Relaxed structures: amorphous SiO2/HfO2 with an oxide layer of 75% Ho and 25% Ga

Each slab has the added oxide between SiO2 below and HfO2 above. Learned potentials melted, quenched and relaxed it. DFT then relaxed only its middle, for up to 12 steps.

A slab (Ga2Hf24Ho6O108Si24), relaxed in r2SCAN:
164
Lattice="10.5 0 0 0 10.5 0 0 0 29" pbc="T T F"
O 7.549 8.555 5.242
O 9.002 6.321 5.424
O 10.416 8.448 5.379
O 5.518 10.246 5.587
O 6.22 2.295 5.774
Si 8.935 7.883 5.784
O 3.552 1.296 5.884
O 8.865 1.651 5.967
O 2.024 6.709 6.036
O 2.268 9.375 5.996
O 0.997 1.225 6.112
O 8.237 4.099 6.234
O 0.493 4.634 6.182
Si 5.123 1.172 6.264
Si 1.264 8.144 6.283
Si 6.49 9.203 6.321
Si 2.34 0.419 6.518
Si 7.66 2.62 6.486
Si 9.44 5.14 6.452
Si 10.136 1.412 6.937
Si 1.809 5.321 6.903
O 3.163 4.462 7.205
O 5.609 8.139 7.177
O 8.773 8.165 7.392
O 7.305 10.165 7.37
O 9.89 0.076 7.816
O 0.75 8.021 7.832
O 5.156 1.197 7.902
O 9.471 5.821 7.93
O 10.246 2.674 7.966
O 2.434 0.303 8.128
O 7.465 2.416 8.09
Si 8.641 9.618 8.094
O 1.423 5.681 8.456
O 5.323 3.706 8.602
Si 4.047 4.688 8.597
O 4.529 6.225 8.608
Si 0.167 6.698 8.628
Si 5.025 7.752 8.653
Si 6.013 2.256 8.799
O 3.753 8.69 9.069
Si 9.145 2.746 9.285
Si 2.997 10.083 9.546
O 8.595 9.203 9.623
O 6.213 7.998 9.702
O 8.949 4.125 9.993
O 3.289 4.414 10.017
O 10.428 7.153 10.107
O 8.808 1.458 10.222
O 6.297 1.688 10.226
O 1.637 9.69 10.4
O 3.934 0.412 10.531
Si 7.503 8.434 10.568
Si 7.454 0.962 11.128
O 2.393 6.644 11.152
Si 3.409 5.395 11.304
O 8.042 7.125 11.31
Ga 8.867 5.439 11.419
O 7.098 9.856 11.376
Si 0.81 6.914 11.456
O 4.987 5.73 11.628
Si 1.409 9.691 12.021
O 0.112 5.617 12.059
O 0.312 0.336 12.447
O 0.713 8.221 12.392
O 7.135 1.589 12.537
Ho 4.558 0.28 12.701
O 3.192 4.805 12.847
O 8.33 4.57 12.913
O 2.748 9.784 12.862
Si 4.856 5.188 13.22
O 5.744 3.961 13.646
Si 10.469 0.871 13.955
Hf 7.504 2.922 14.046
O 9.338 1.99 14.133
O 3.927 1.798 14.186
O 4.717 6.426 14.246
Ga 8.89 5.525 14.422
O 8.167 7.217 14.544
O 5.373 9.717 14.485
O 1.307 1.559 14.563
Ho 2.241 6.249 14.646
O 9.929 10.084 14.822
O 0.025 6.188 14.899
Si 2.642 2.317 15.037
Ho 6.188 7.873 15.219
O 2.405 3.918 15.38
O 6.975 1.635 15.468
O 8.016 4.335 15.53
Hf 9.872 8.132 15.516
O 1.488 8.121 15.609
Ho 5.093 0.819 16.06
O 7.86 8.941 16.34
O 3.011 1.689 16.516
Ho 8.628 0.621 16.561
O 3.035 6.248 16.625
Hf 2.208 4.491 17.42
O 0.095 10.48 17.446
O 5.532 2.615 17.483
Ho 7.251 4.005 17.534
O 10.133 7.941 17.494
O 6.211 6.651 17.563
Hf 1.893 7.758 17.583
O 5.468 9.675 17.599
O 0.951 2.892 17.795
O 0.915 5.897 17.816
O 8.631 2.368 17.903
O 2.673 9.662 17.915
Hf 1.744 0.971 17.973
Hf 7.179 8.5 18.256
O 8.194 10.222 18.596
O 3.627 4.478 18.764
O 8.817 4.75 18.862
O 3.499 7.604 18.965
Hf 4.91 6.215 19.139
Hf 9.985 2.997 19.231
Hf 9.945 9.557 19.206
Hf 4.319 9.731 19.249
O 3.304 1.184 19.269
Hf 4.79 2.616 19.292
Hf 10.01 6.292 19.254
O 8.616 7.815 19.49
O 0.462 1.001 19.707
O 6.005 4.422 19.651
O 0.821 8.012 19.683
O 5.768 0.911 19.784
O 0.675 4.538 19.835
O 5.833 8.097 19.763
O 4.733 2.745 21.38
O 9.985 2.748 21.37
O 4.734 6.242 21.38
O 9.986 6.241 21.37
O 4.738 9.742 21.378
O 9.989 9.74 21.37
O 2.013 2.736 21.572
O 7.26 2.741 21.575
O 2.013 6.236 21.574
O 7.262 6.239 21.576
O 2.015 9.737 21.569
O 7.263 9.739 21.571
Hf 0.903 0.986 21.854
Hf 6.15 0.989 21.864
Hf 0.899 4.487 21.857
Hf 6.148 4.491 21.865
Hf 0.902 7.986 21.855
Hf 6.151 7.99 21.863
Hf 3.483 2.736 22.964
Hf 8.738 2.74 22.958
Hf 3.485 6.236 22.964
Hf 8.739 6.238 22.959
Hf 3.485 9.736 22.962
Hf 8.739 9.738 22.956
O 4.781 0.989 23.335
O 10.033 0.992 23.324
O 4.778 4.491 23.338
O 10.031 4.492 23.331
O 4.78 7.989 23.335
O 10.033 7.988 23.326
O 2.338 0.984 23.385
O 7.593 0.989 23.385
O 2.337 4.484 23.387
O 7.591 4.489 23.388
O 2.338 7.988 23.386
O 7.592 7.991 23.386

A slab (Ga2Hf24Ho6O108Si24), relaxed in r2SCAN:
164
Lattice="10.5 0 0 0 10.5 0 0 0 29" pbc="T T F"
O 5.884 4.93 5.278
O 6.747 2.186 5.365
O 7.482 9.965 5.431
O 4.007 6.961 5.563
O 6.456 7.503 5.576
O 4.28 2.982 5.727
O 2.395 1.121 5.847
O 2.08 8.963 5.771
Si 5.82 3.424 5.934
O 1.711 3.65 5.931
O 1.597 6.34 5.9
Si 5.43 6.338 6.006
Si 7.099 0.85 6.231
Si 7.484 8.54 6.242
O 9.919 5.189 6.35
Si 2.645 7.499 6.252
O 8.898 7.745 6.289
Si 2.865 2.581 6.367
Si 1.023 4.974 6.542
Si 1.762 10.338 6.601
O 0.201 0.15 6.931
O 5.765 0.5 7.131
Si 9.241 6.435 7.179
O 8.332 1.097 7.251
O 6.34 3.605 7.475
O 5.428 6.012 7.621
O 7.07 8.876 7.79
O 7.943 5.783 7.871
O 2.886 7.628 7.857
O 3.097 2.569 7.967
O 2.472 10.2 8.045
Si 9.657 0.679 8.061
O 1.308 4.886 8.144
Si 6.574 5.019 8.258
O 10.321 6.966 8.301
Si 6.027 9.979 8.381
Si 3.154 8.936 8.779
O 10.076 2.051 8.855
O 4.735 9.194 8.909
O 9.383 9.939 9.083
Si 0.708 5.959 9.199
O 6.685 0.407 9.544
Si 3.133 2.565 9.546
O 6.286 4.832 9.817
O 3.273 4.086 10.01
O 1.998 6.442 10.055
O 4.322 1.694 10.221
O 1.809 1.95 10.178
O 10.241 5.251 10.281
O 2.627 8.935 10.302
Si 0.237 1.84 10.375
Si 9.526 9.66 10.692
Si 2.854 5.341 10.891
O 10.434 0.441 11.112
Si 7.091 0.76 11.074
Si 5.884 5.573 11.208
O 9.99 8.256 11.211
O 4.269 5.934 11.354
O 6.734 6.893 11.395
O 8.034 9.927 11.438
O 10.306 2.958 11.453
O 7.712 2.082 11.631
Si 0.113 4.507 11.674
Si 4.324 1.249 11.792
Si 2.952 9.162 11.88
O 5.731 0.38 11.966
O 1.7 4.899 12.013
O 3.113 0.266 12.148
O 6.175 4.487 12.395
O 4.337 8.483 12.391
Ho 6.409 8.607 12.474
O 4.285 2.573 12.694
O 9.687 5.043 12.86
O 1.931 8.45 12.882
Ho 0.17 7.191 12.963
Si 5.113 3.775 13.447
Ho 8.361 3.181 13.499
O 4.073 4.85 14.002
O 10.1 2.349 14.329
Ho 3.591 7.532 14.411
O 6.169 3.076 14.45
O 6.115 7.867 14.458
O 9.354 7.669 14.566
O 1.583 6.511 14.652
Ho 2.508 4.579 15.5
Hf 7.652 7.939 15.667
O 3.392 9.236 15.677
O 8.186 3.137 15.833
O 8.358 9.795 15.948
Hf 10.133 2.767 16.188
O 0.266 4.684 16.155
Ho 0.059 6.736 16.201
O 1.786 2.652 16.276
Ga 6.406 3.042 16.365
O 3.665 6.302 16.361
O 8.393 6.338 16.594
O 4.511 3.117 16.682
Hf 2.984 9.605 17.468
O 6.725 1.3 17.588
O 6.999 8.396 17.62
O 1.682 0.633 17.704
O 6.708 4.443 17.673
O 1.587 7.933 17.675
O 9.613 1.279 17.775
Hf 3.036 2.415 17.793
Hf 8.12 10.349 17.752
O 2.362 4.584 18.04
Ga 8.35 5.328 18.122
O 4.144 0.632 18.189
Hf 3.177 6.502 18.198
O 9.52 3.914 18.53
O 4.201 8.355 18.525
O 10.032 6.389 18.65
O 9.641 9.541 19.053
Hf 0.459 0.781 19.204
Hf 6.018 7.868 19.239
Hf 5.699 1.196 19.324
Hf 0.693 4.561 19.257
O 4.74 6.09 19.341
O 4.399 2.864 19.432
Hf 5.732 4.334 19.372
Hf 0.424 8.027 19.39
O 1.472 2.619 19.614
O 7.255 6.172 19.691
O 6.765 9.852 19.716
O 1.697 9.667 19.82
O 6.968 2.734 19.893
O 1.775 6.34 19.858
O 0.579 0.99 21.442
O 5.83 0.988 21.444
O 5.826 4.477 21.446
O 0.577 7.976 21.442
O 5.828 7.978 21.44
O 0.575 4.478 21.452
O 3.103 0.981 21.633
O 8.354 0.984 21.64
O 3.1 4.476 21.646
O 8.351 4.481 21.649
O 3.099 7.974 21.63
O 8.351 7.982 21.637
Hf 1.984 2.728 21.932
Hf 7.235 2.731 21.934
Hf 1.983 6.225 21.931
Hf 7.236 6.23 21.929
Hf 1.988 9.728 21.919
Hf 7.238 9.732 21.927
Hf 4.569 0.977 23.023
Hf 9.823 0.981 23.027
Hf 4.571 4.475 23.029
Hf 9.819 4.48 23.035
Hf 4.568 7.975 23.019
Hf 9.82 7.981 23.024
O 0.611 2.727 23.406
O 5.859 2.729 23.403
O 0.61 6.232 23.403
O 5.859 6.229 23.395
O 0.611 9.732 23.386
O 3.421 9.725 23.444
O 5.859 9.729 23.391
O 3.42 2.723 23.458
O 8.672 2.73 23.463
O 3.421 6.23 23.455
O 8.67 6.236 23.457
O 8.672 9.731 23.455

A slab (Ga2Hf24Ho6O108Si24), relaxed in r2SCAN:
164
Lattice="10.5 0 0 0 10.5 0 0 0 29" pbc="T T F"
O 0.84 8.941 5.191
O 9.098 7.178 5.433
O 5.346 7.885 5.51
O 3.725 9.862 5.454
O 6.382 10.398 5.645
O 8.989 4.465 5.696
O 1.665 0.791 5.758
O 8.192 1.866 5.851
O 2.261 3.598 5.922
O 4.191 5.452 5.886
O 6.791 5.821 5.911
Si 2.143 9.735 5.895
Si 9.937 8.491 5.97
Si 5.168 9.394 6.078
O 8.937 9.77 6.06
Si 8.383 5.905 6.18
Si 5.375 6.476 6.309
Si 7.77 0.373 6.359
Si 1.586 2.216 6.52
Si 9.028 3.075 6.547
O 0.037 2.566 6.726
Si 2.922 4.879 6.714
O 1.899 6.135 6.953
O 2.336 8.826 7.256
O 10.449 7.977 7.425
Si 1.474 7.513 7.733
O 5.347 9.317 7.706
O 8.534 5.994 7.805
O 2.355 1.893 7.906
O 5.153 6.781 7.906
O 7.542 0.557 7.954
O 8.458 3.424 8.045
O 3.437 4.273 8.145
Si 5.214 8.133 8.821
Si 8.52 4.809 8.916
Si 2.932 2.97 8.96
O 4.351 2.145 9.179
O 1.554 7.242 9.306
Si 7.327 10.167 9.322
O 6.709 8.632 9.443
O 9.93 4.751 9.752
O 8.857 10.087 9.84
O 7.331 5.15 9.982
O 4.197 8.164 10.037
O 6.414 0.68 10.212
Si 5.287 1.809 10.41
O 2.265 2.986 10.422
O 5.947 3.218 10.827
O 4.812 5.798 10.817
Si 1.161 7.689 10.816
O 0.657 9.231 10.87
Si 6.104 4.808 11.015
Si 10.433 5.145 11.244
Si 9.725 9.966 11.178
O 10.4 6.767 11.351
Si 4.101 7.201 11.374
O 4.359 1.255 11.647
O 1.441 4.859 11.725
O 2.488 7.317 11.668
O 9.825 0.894 11.913
Si 2.315 3.519 11.988
O 8.858 8.952 12.129
O 9.547 4.222 12.283
O 6.478 4.931 12.607
O 3.725 3.841 12.652
O 4.779 7.675 12.727
Ga 10.096 2.416 12.836
O 1.437 2.601 13.061
Si 4.866 1.033 13.151
O 6.002 10.333 13.247
Si 9.291 8.49 13.592
O 5.832 2.245 13.694
O 0.381 8.776 13.784
Ga 5.153 4.037 13.886
Ho 8.146 4.798 13.953
O 8.748 2.428 14.118
O 8.756 7.013 14.082
O 3.714 0.653 14.212
Hf 7.443 0.815 14.335
Ho 4.664 8.855 14.455
O 8.505 9.536 14.635
O 2.667 8.14 15.014
O 6.477 4.441 15.188
Si 1.21 8.855 15.205
O 3.798 4.11 15.322
Ho 2.624 2.245 15.444
Ho 2.318 5.86 15.819
O 5.845 7.673 15.765
O 1.141 10.422 15.775
O 6.463 0.485 15.901
O 1.051 3.993 15.925
O 0.428 7.733 16.102
Ho 7.98 7.836 16.073
Ho 5.389 4.081 17.105
O 4.267 1.958 17.224
O 3.888 6.099 17.306
O 9.049 6.582 17.446
O 1.805 2.102 17.545
O 4.442 9.39 17.617
O 6.802 2.406 17.741
O 6.579 5.862 17.748
O 6.99 9.055 17.679
Hf 0.665 0.336 17.783
Hf 5.736 0.576 17.795
O 1.344 5.745 17.832
Hf 5.412 7.533 17.831
Hf 0.493 3.72 17.868
O 1.747 9.086 17.927
O 9.68 9.484 18.044
O 9.808 1.875 18.139
Hf 0.261 7.567 18.205
O 9.29 4.24 18.802
O 4.083 4.04 19.038
Hf 3.169 2.244 19.156
Hf 8.102 2.511 19.181
Hf 2.945 5.773 19.205
Hf 8.046 5.843 19.153
Hf 8.143 9.1 19.308
Hf 3.178 9.316 19.279
O 4.12 7.485 19.439
O 7.196 0.518 19.538
O 4.332 0.605 19.481
O 1.679 0.526 19.619
O 1.607 3.872 19.605
O 9.372 7.479 19.709
O 6.784 7.559 19.687
O 6.971 4.095 19.775
O 1.621 7.414 19.77
O 8.069 2.277 21.349
O 8.072 5.763 21.348
O 8.066 9.264 21.348
O 2.82 2.266 21.357
O 2.822 5.771 21.355
O 2.818 9.268 21.356
O 0.294 2.27 21.543
O 5.542 2.27 21.543
O 0.297 5.771 21.548
O 5.545 5.769 21.541
O 0.292 9.27 21.542
O 5.541 9.27 21.544
Hf 1.412 0.519 21.839
Hf 6.658 0.52 21.831
Hf 1.414 4.019 21.839
Hf 6.665 4.019 21.834
Hf 1.413 7.521 21.841
Hf 6.661 7.519 21.831
Hf 4.08 2.268 22.939
Hf 9.327 2.269 22.933
Hf 4.082 5.768 22.937
Hf 9.326 5.767 22.935
Hf 4.076 9.267 22.94
Hf 9.325 9.267 22.932
O 2.785 0.518 23.311
O 8.035 0.52 23.297
O 2.791 4.021 23.309
O 8.038 4.021 23.31
O 2.788 7.521 23.312
O 8.036 7.516 23.3
O 5.228 0.519 23.363
O 10.475 0.519 23.361
O 5.232 4.018 23.361
O 10.479 4.017 23.363
O 5.231 7.518 23.36
O 10.477 7.52 23.364

A slab (Ga2Hf24Ho6O108Si24), relaxed in r2SCAN:
164
Lattice="10.5 0 0 0 10.5 0 0 0 29" pbc="T T F"
O 9.739 0.756 5.176
O 1.187 9.284 5.306
O 9.006 8.667 5.504
O 8.738 3.546 5.603
O 8.251 6.157 5.588
Si 10.173 9.781 5.762
O 3.973 8.956 5.905
O 6.047 0.08 6.021
O 2.245 6.961 5.963
Si 9.345 2.083 6.087
O 5.645 2.652 6.113
O 3.972 4.904 6.112
O 6.487 8.022 6.174
Si 2.411 8.58 6.178
Si 8.047 7.609 6.301
Si 8.325 4.835 6.525
O 3.032 2.526 6.631
Si 5.438 9.182 6.581
Si 4.377 3.445 6.744
Si 6.451 1.424 6.825
O 0.265 2.458 6.753
O 8.058 1.578 6.947
Si 2.793 5.747 6.891
Si 1.647 2.975 7.385
O 1.712 4.614 7.363
O 6.914 4.845 7.372
O 10.213 9.863 7.383
O 9.506 5.06 7.637
O 2.159 9.079 7.714
O 8.411 7.379 7.91
O 3.34 6.514 8.204
O 5.422 9.258 8.224
O 4.755 3.789 8.305
O 0.404 7.352 8.307
Si 0.667 8.96 8.327
O 5.941 1.275 8.358
Si 9.608 6.411 8.536
O 1.731 2.239 8.815
Si 6.05 4.673 8.753
Si 5.692 10.479 9.329
O 5.507 6.066 9.439
Si 3.957 6.546 9.689
O 0.43 9.354 9.819
O 7.005 3.969 9.868
O 9.409 5.9 10.043
O 7.062 10.258 10.269
O 4.445 0.284 10.353
Si 1.538 2.492 10.378
O 3.603 7.998 10.39
O 0.662 3.843 10.519
O 3.299 5.477 10.723
O 0.674 1.24 10.897
O 2.969 2.429 11.079
Si 10.344 5.107 11.105
Si 0.466 10.195 11.134
O 5.558 2.35 11.227
O 8.195 1.987 11.268
Si 6.948 3.118 11.251
Si 7.954 0.368 11.497
Si 4.232 1.494 11.493
O 0.894 6.255 11.566
O 9.441 10.137 11.787
Si 3.166 8.487 11.905
O 1.725 9.507 12.007
Si 2.392 5.772 12.055
O 9.543 4.726 12.428
O 7.101 3.883 12.638
O 4.397 9.114 12.666
O 2.867 7.145 12.765
O 7.157 0.306 12.899
O 2.319 4.542 13.011
O 4.015 1.174 13.06
O 0.554 1.941 13.591
Ho 9.14 3.002 13.731
Ho 9.618 6.31 14.049
O 7.635 7.031 14.084
Ga 4.278 10.16 14.139
Ho 6.325 5.215 14.217
Ho 0.793 10.328 14.193
Si 7.042 0.521 14.522
O 0.158 8.225 14.524
Ho 1.969 3.241 14.578
O 4.553 4.114 14.895
O 8.587 0.676 15.037
O 6.272 1.853 14.991
O 0.067 4.271 15.012
O 6.055 9.778 14.993
O 8.144 4.478 15.11
O 2.736 10.043 15.105
Ho 7.248 7.988 15.96
O 0.602 0.793 16.062
O 3.184 1.955 16.1
Hf 4.941 2.77 16.192
O 5.997 6.231 16.21
Ga 0.698 7.632 16.182
O 1.988 6.354 16.29
O 9.514 6.644 16.367
Hf 9.448 4.595 16.735
Hf 9.381 0.772 17.115
Hf 2.327 0.363 17.188
O 8.832 2.678 17.212
O 8.376 9.457 17.204
O 1.043 9 17.39
O 0.887 4.044 17.645
O 3.948 9.714 17.568
O 4.244 4.311 17.685
O 7.698 4.817 17.954
Hf 2.417 5.52 17.979
O 5.8 2.304 18.099
Hf 5.899 5.805 18.105
O 6.527 7.759 18.363
O 0.425 1.032 18.509
O 4.041 6.717 18.652
O 2.844 1.723 18.763
O 8.086 0.933 18.89
O 1.075 6.59 18.965
Hf 7.703 2.988 19.059
Hf 4.388 8.658 19.106
Hf 7.707 9.442 19.102
Hf 0.879 2.814 19.273
Hf 4.288 2.979 19.312
Hf 0.821 8.436 19.33
O 9.549 3.665 19.722
O 2.54 4.129 19.772
O 6.012 4.224 19.803
O 9.542 9.204 19.813
O 2.549 9.306 19.798
O 5.884 9.79 19.851
O 0.758 2.917 21.444
O 4.283 2.918 21.446
O 7.771 2.915 21.45
O 0.773 8.168 21.442
O 4.293 8.169 21.439
O 7.783 8.166 21.444
O 0.774 0.195 21.635
O 4.279 0.197 21.633
O 7.777 0.197 21.642
O 0.775 5.443 21.642
O 4.281 5.444 21.643
O 7.777 5.446 21.648
Hf 2.526 4.337 21.927
Hf 6.029 4.331 21.935
Hf 9.523 4.331 21.933
Hf 2.527 9.586 21.919
Hf 6.029 9.582 21.923
Hf 9.525 9.581 21.925
Hf 0.77 1.669 23.027
Hf 4.275 1.667 23.028
Hf 7.773 1.668 23.035
Hf 0.779 6.92 23.028
Hf 4.284 6.922 23.027
Hf 7.781 6.922 23.034
O 2.524 0.527 23.445
O 2.518 2.967 23.394
O 6.023 2.965 23.412
O 9.517 2.965 23.41
O 2.534 8.22 23.391
O 6.034 8.219 23.402
O 9.53 8.218 23.405
O 6.021 0.522 23.45
O 9.526 0.522 23.453
O 2.53 5.78 23.451
O 6.028 5.777 23.459
O 9.532 5.775 23.456

A slab (Ga2Hf24Ho6O108Si24), relaxed in r2SCAN:
164
Lattice="10.5 0 0 0 10.5 0 0 0 29" pbc="T T F"
O 0.157 7.94 5.327
O 8.508 2.124 5.36
O 2.84 7.321 5.41
O 8 7.351 5.371
O 0.565 1.267 5.514
O 2.162 9.77 5.524
O 5.884 2.443 5.599
O 5.411 6.386 5.575
O 3.276 1.653 5.731
O 7.429 4.682 5.728
O 9.048 9.944 5.726
Si 1.643 8.293 5.907
Si 9.534 1 5.993
Si 7.337 3.072 6.033
Si 6.974 6.236 6.046
Si 9.2 8.319 5.977
Si 1.981 0.748 6.139
Si 3.934 6.487 6.269
Si 4.66 1.943 6.549
O 3.195 5.057 6.494
O 4.979 0.571 7.365
O 1.437 8.235 7.504
O 9.583 1.3 7.596
O 7.467 2.858 7.641
O 4.41 3.12 7.638
O 7.012 6.582 7.648
O 9.196 7.953 7.579
O 4.149 7.168 7.711
O 1.915 0.639 7.785
Si 3.121 4.091 7.782
O 1.792 3.168 7.914
O 7.395 0.229 8.211
Si 8.22 1.629 8.399
Si 5.835 0.018 8.618
Si 8.152 7.243 8.608
Si 1.863 1.843 8.877
O 5.478 8.997 8.929
O 8.889 5.838 9.04
Si 4.428 7.805 9.131
Si 1.452 7.988 9.112
O 3.382 4.833 9.221
O 0.909 6.47 9.437
O 2.962 8.192 9.663
O 3.161 1.814 9.799
O 0.623 1.772 9.889
O 8.552 2.118 9.887
O 7.957 8.123 9.931
O 5.567 0.904 9.962
Si 10.111 5.712 10.074
O 5.042 6.697 10.125
O 0.641 9.029 10.091
O 10.312 4.163 10.51
Si 4.173 5.381 10.525
Si 9.932 2.565 10.627
Si 4.186 1.117 10.821
O 5.278 4.378 11.158
O 9.604 6.547 11.374
Si 8.522 7.78 11.443
O 3.713 10.218 11.413
O 3.059 5.812 11.639
Si 0.55 9.08 11.729
O 9.405 9.076 11.993
O 4.352 2.136 12.087
O 9.751 2.125 12.158
Si 5.497 3.251 12.336
O 1.358 7.773 12.3
O 6.931 2.569 12.373
O 7.356 7.404 12.404
O 1.066 10.397 12.524
Si 2.649 6.921 12.754
O 3.892 7.933 13.132
Ga 4.136 9.832 13.12
Ho 7.9 0.836 13.162
Ho 7.197 5.589 13.535
O 5.844 10.201 13.624
O 5.433 4.131 13.72
Ho 10.327 3.147 13.997
Si 1.387 0 14.149
O 9.106 4.977 14.136
O 2.602 6.133 14.201
O 3.011 0.096 14.375
O 6.182 7.138 14.655
O 8.678 2.099 14.752
O 0.721 9.208 14.805
O 0.957 1.403 14.884
Ga 4.298 7.007 14.872
O 7.92 10.226 15.111
Hf 6.291 9.002 15.269
O 3.531 3.179 15.494
O 0.486 4.492 15.672
Hf 5.427 3.81 15.822
O 7.137 4.866 15.754
O 4.346 8.549 15.906
Hf 2.346 4.962 16.096
O 4.385 5.612 16.144
Hf 9.066 5.076 16.225
Hf 8.331 1.129 16.515
Ho 2.707 1.427 16.503
O 6.327 1.853 16.551
O 9.147 7.09 16.634
Ho 0.471 8.463 16.719
O 1.985 6.712 17.056
O 9.076 3.112 17.237
O 6.729 8.868 17.186
O 2.035 9.856 17.445
O 9.51 10.123 17.376
O 2.146 3.552 17.601
O 5.391 3.775 17.871
Ho 3.914 7.681 17.964
O 4.071 1.07 18.247
Hf 7.699 7.482 18.157
O 8.558 5.421 18.417
Hf 5.808 1.901 18.532
O 5.939 6.657 18.631
O 7.786 1.146 18.71
Hf 8.936 3.672 19.135
O 3.522 5.809 19.18
Hf 2.235 4.294 19.402
Hf 1.989 10.126 19.412
Hf 9.315 10.315 19.39
O 0.433 0.967 19.499
Hf 5.356 4.971 19.466
O 7.961 8.643 19.68
O 0.401 8.871 19.678
O 7.004 3.451 19.838
O 3.526 8.79 19.759
O 3.907 3.36 19.927
O 0.308 3.755 19.853
O 2.068 4.747 21.519
O 9.067 4.748 21.514
O 5.566 4.754 21.516
O 2.069 9.995 21.518
O 5.567 10.003 21.514
O 9.064 9.998 21.515
O 2.066 2.218 21.71
O 5.566 2.226 21.708
O 9.067 2.221 21.71
O 2.066 7.468 21.712
O 5.566 7.476 21.715
O 9.067 7.471 21.705
Hf 0.318 3.335 22
Hf 3.816 3.338 22
Hf 7.317 3.339 21.997
Hf 0.317 8.584 21.997
Hf 3.815 8.587 22.002
Hf 7.317 8.589 21.998
Hf 2.066 0.749 23.102
Hf 9.065 0.75 23.1
Hf 5.566 0.752 23.098
Hf 2.066 5.998 23.103
Hf 5.566 6.002 23.103
Hf 9.066 6.001 23.097
O 0.316 1.896 23.529
O 3.815 1.898 23.526
O 7.315 1.899 23.523
O 0.316 4.705 23.471
O 3.817 4.706 23.474
O 7.317 4.707 23.471
O 0.313 7.147 23.526
O 3.814 7.148 23.53
O 7.319 7.149 23.525
O 0.315 9.954 23.468
O 3.817 9.956 23.475
O 7.316 9.957 23.473

A slab (Ga2Hf24Ho6O108Si24), relaxed in r2SCAN:
164
Lattice="10.5 0 0 0 10.5 0 0 0 29" pbc="T T F"
O 2.934 7.616 5.153
O 2.021 5.082 5.307
O 2.283 10.496 5.521
O 10.009 3.853 5.672
O 4.697 5.555 5.711
Si 3.159 6.142 5.837
O 1.854 2.555 5.927
O 7.084 4.106 5.928
Si 2.674 8.983 6.035
Si 1.091 3.98 6.105
O 6.705 0.15 6.286
Si 2.622 1.268 6.505
O 4.266 1.364 6.493
Si 8.585 3.684 6.518
O 9.384 10.019 6.482
Si 6.032 5.204 6.601
O 4.204 9.258 6.612
Si 5.177 0.056 6.892
O 8.49 2.088 6.862
O 6.965 6.523 6.855
O 1.292 8.655 6.867
Si 8.154 0.487 7.013
O 9.471 7.399 7.085
Si 10.236 8.835 7.278
O 2.877 6.383 7.424
O 1.141 4.42 7.671
O 8.774 4.814 7.699
Si 8.352 6.4 7.717
O 2.164 1.002 8.065
O 5.543 4.683 8.075
Si 2.068 5.465 8.488
O 5.476 10.496 8.455
O 8.065 0.122 8.591
O 10.206 9.215 8.858
O 8.137 6.733 9.246
O 3.285 4.682 9.332
Si 4.895 4.982 9.529
O 1.243 6.343 9.547
Si 2.158 1.285 9.648
O 6.434 2.005 9.603
Si 9.023 9.975 9.7
Si 5.221 0.949 9.762
O 3.736 1.672 9.903
O 0.932 2.384 9.929
O 4.998 6.458 10.199
O 8.67 3.238 10.318
O 1.787 10.467 10.49
O 9.438 0.76 10.608
O 5.927 4.22 10.572
O 8.257 8.89 10.608
Si 9.984 2.299 10.722
Si 7.053 3.041 10.66
Si 8.433 7.277 10.722
Si 1.009 6.714 11.114
O 5.451 0.254 11.167
O 9.911 6.924 11.249
O 7.328 6.548 11.646
Si 5.704 6.807 11.635
O 1.881 8.059 11.588
O 5.491 8.392 11.774
Si 1.473 9.665 11.889
O 7.001 2.471 12.188
O 1.571 5.654 12.182
O 10.299 2.482 12.297
O 10.442 9.589 12.31
Si 5.915 9.806 12.393
O 4.942 6.082 12.905
O 7.397 10.105 12.986
O 2.349 10.316 13.051
Ho 9.396 0.617 13.277
Ho 0.765 4.081 13.623
Ho 2.674 7.106 13.682
O 4.974 10.038 13.697
Si 6.791 2.61 13.791
O 9.698 5.563 13.906
O 6.979 4.196 14.181
O 6.997 7.621 14.26
Ho 3.468 0.914 14.502
O 7.926 1.697 14.542
O 5.454 2.081 14.526
O 2.536 2.908 14.63
O 0.975 8.1 14.616
Hf 5.92 6.139 14.724
O 2.246 5.362 14.82
Ho 9.155 7.442 14.794
Ga 8.66 4.52 15.015
O 9.894 3.192 15.112
O 4.276 7.259 15.234
O 10.458 0.469 15.327
Ho 6.545 10.114 15.259
Si 3.024 4.152 15.584
O 4.669 4.408 15.701
O 8.424 9.381 15.766
O 7.869 5.914 16.011
O 3.001 9.802 16.002
Hf 0.921 9.374 16.133
Hf 9.043 1.8 16.466
O 4.14 1.574 16.735
Hf 5.749 2.798 16.73
O 6.913 1.162 16.849
O 7.762 3.526 16.92
O 10.042 7.972 16.899
Hf 3.99 8.249 16.953
O 5.982 8.778 17.096
O 2.562 4.027 17.151
O 10.35 5.457 17.515
O 2.088 7.712 17.591
O 10.305 2.721 17.679
Hf 8.361 8.975 17.776
O 1.413 10.387 17.916
O 9.201 0.306 17.951
Hf 8.412 5.184 18.003
O 4.639 6.597 17.99
Hf 3.224 0.708 18.235
Ga 3.665 5.048 18.262
O 7.684 7.047 18.365
O 5.119 3.832 18.465
Hf 0.528 7.023 18.61
O 4.063 9.442 18.922
Hf 0.652 3.707 19.131
O 10.007 8.707 19.214
Hf 5.928 7.61 19.278
Hf 0.118 0.307 19.404
O 2.213 5.271 19.413
O 1.895 1.895 19.455
O 7.032 9.42 19.454
O 4.373 1.506 19.683
O 7.4 4.675 19.72
O 9.832 5.227 19.783
O 9.792 2.025 20.015
Hf 5.679 0.15 20.484
Hf 5.711 3.909 20.469
O 4.789 5.899 20.495
O 6.626 2.112 20.711
O 7.166 7.121 20.891
O 5.168 8.582 21.105
O 1.641 10.391 21.104
O 1.276 3.746 21.229
O 1.495 7.006 21.244
O 9.652 10.366 21.227
Hf 2.852 1.754 21.366
Hf 8.458 1.612 21.518
O 3.9 3.573 21.518
Hf 2.795 5.367 21.543
Hf 8.491 5.434 21.483
O 9.537 7.224 21.481
Hf 3.083 8.791 21.552
O 9.146 3.53 21.722
O 4.079 0.215 21.79
O 7.151 0.027 21.886
Hf 8.154 8.734 21.889
O 6.582 4.947 22.263
Hf 5.708 6.811 22.342
O 3.713 6.958 22.604
Hf 0.459 10.464 22.816
Hf 0.283 3.579 22.923
Hf 0.398 7.117 22.942
O 1.671 1.796 23.029
O 9.667 1.614 23.21
O 1.752 8.842 23.182
O 1.664 5.222 23.252
O 9.688 5.405 23.263
O 6.984 7.938 23.294
O 9.725 8.874 23.367
